Relaxed structures: AlOCl on PdSe2

In the stack, the two sheets are strained by up to about 3% to share a cell.

The stack (Al34Cl34O34Pd12Se24), relaxed in r2SCAN+rVV10:
138
Lattice="12.6149 0 0 4.6911 15.4776 0 0 0 23.8509" pbc="T T F"
Se 5.466 0.334 6.985
Se 2.713 2.173 6.971
Se 10.448 2.915 6.97
Se 7.697 4.749 6.982
Se 2.824 5.493 6.982
Se 12.687 7.327 6.98
Se 7.81 8.071 6.978
Se 5.056 9.905 6.985
Se 12.801 10.649 6.987
Se 10.047 12.489 6.98
Se 5.17 13.227 6.983
Se 15.03 15.067 6.978
Pd 8.803 1.29 7.767
Pd 4.985 2.579 7.769
Pd 1.175 3.869 7.766
Pd 9.973 5.157 7.769
Pd 6.16 6.451 7.768
Pd 2.346 7.738 7.77
Pd 11.15 9.025 7.765
Pd 7.332 10.316 7.765
Pd 3.52 11.607 7.768
Pd 12.321 12.895 7.768
Pd 8.507 14.186 7.767
Pd 4.689 15.473 7.76
Se 2.272 0.412 8.516
Se 12.13 2.245 8.513
Se 7.262 2.996 8.544
Se 4.502 4.831 8.537
Se 12.248 5.573 8.539
Se 9.484 7.407 8.537
Se 4.624 8.153 8.55
Se 14.479 9.987 8.548
Se 9.613 10.725 8.527
Se 6.855 12.561 8.533
Se 14.599 13.314 8.538
Se 11.843 15.145 8.536
Cl 2.678 0.625 11.89
Cl 7.403 1.533 11.87
Cl 12.133 2.449 11.891
Cl 4.245 3.349 11.87
Cl 8.976 4.269 11.863
Cl 13.705 5.174 11.873
Cl 5.815 6.087 11.864
Cl 10.551 6.996 11.874
Cl 2.652 7.907 11.865
Cl 7.383 8.822 11.861
Cl 12.111 9.728 11.864
Cl 4.226 10.64 11.861
Cl 8.945 11.557 11.88
Cl 13.678 12.458 11.87
Cl 5.789 13.379 11.874
Cl 10.519 14.278 11.869
Cl 15.252 15.196 11.863
Al 6.617 0.168 13.541
Al 11.344 1.077 13.546
Al 3.461 1.99 13.547
Al 8.188 2.903 13.54
Al 12.917 3.813 13.548
Al 5.029 4.722 13.54
Al 9.757 5.631 13.542
Al 14.485 6.543 13.542
Al 6.6 7.455 13.538
Al 11.329 8.366 13.541
Al 3.441 9.275 13.539
Al 8.167 10.185 13.541
Al 12.896 11.095 13.541
Al 5.009 12.006 13.54
Al 9.739 12.919 13.544
Al 14.468 13.829 13.54
Al 6.579 14.735 13.547
O 0.31 0.17 13.974
O 5.039 1.08 13.974
O 9.766 1.991 13.973
O 1.881 2.902 13.976
O 6.608 3.812 13.972
O 11.337 4.722 13.975
O 3.45 5.634 13.973
O 8.178 6.543 13.972
O 12.907 7.454 13.974
O 5.021 8.365 13.971
O 9.747 9.274 13.972
O 14.476 10.185 13.973
O 6.589 11.096 13.972
O 11.317 12.006 13.972
O 16.046 12.917 13.973
O 8.159 13.827 13.976
O 12.888 14.737 13.972
O 2.674 0.625 14.745
O 7.402 1.536 14.737
O 12.131 2.446 14.745
O 4.245 3.358 14.739
O 8.972 4.267 14.736
O 13.701 5.178 14.739
O 5.814 6.088 14.735
O 10.542 6.998 14.738
O 2.657 7.91 14.736
O 7.384 8.819 14.735
O 12.112 9.73 14.737
O 4.225 10.64 14.735
O 8.954 11.55 14.741
O 13.682 12.462 14.738
O 5.796 13.371 14.74
O 10.524 14.282 14.739
O 15.251 15.192 14.738
Al 8.981 0.625 15.17
Al 1.095 1.536 15.171
Al 5.823 2.446 15.17
Al 10.552 3.356 15.17
Al 2.666 4.267 15.17
Al 7.392 5.177 15.169
Al 12.12 6.088 15.17
Al 4.236 6.999 15.169
Al 8.963 7.908 15.169
Al 13.692 8.819 15.169
Al 5.805 9.731 15.169
Al 10.532 10.64 15.169
Al 15.26 11.551 15.17
Al 7.376 12.461 15.171
Al 12.103 13.37 15.17
Al 16.832 14.282 15.171
Al 8.944 15.193 15.172
Cl 0.31 0.169 16.842
Cl 5.038 1.081 16.841
Cl 9.767 1.99 16.841
Cl 1.88 2.902 16.841
Cl 6.61 3.812 16.84
Cl 11.335 4.722 16.841
Cl 3.45 5.633 16.84
Cl 8.178 6.543 16.84
Cl 12.907 7.454 16.84
Cl 5.02 8.364 16.84
Cl 9.749 9.273 16.84
Cl 14.476 10.185 16.84
Cl 6.589 11.094 16.84
Cl 11.317 12.006 16.84
Cl 16.048 12.915 16.841
Cl 8.16 13.826 16.842
Cl 12.886 14.738 16.84
